Relaxed crystal structures

CdZn2Te3 (Imm2), relaxed in r2SCAN+rVV10:
{"group": "Imm2", "cell": {"a": 4.386, "b": 13.204, "c": 6.239}, "sites": [["Cd", "2a", 0, 0, 0], ["Zn", "4d", 0, 0.3309, 0.0036], ["Te", "2b", 0, 0.5, 0.7799], ["Te", "4d", 0, 0.1747, 0.7409]]}
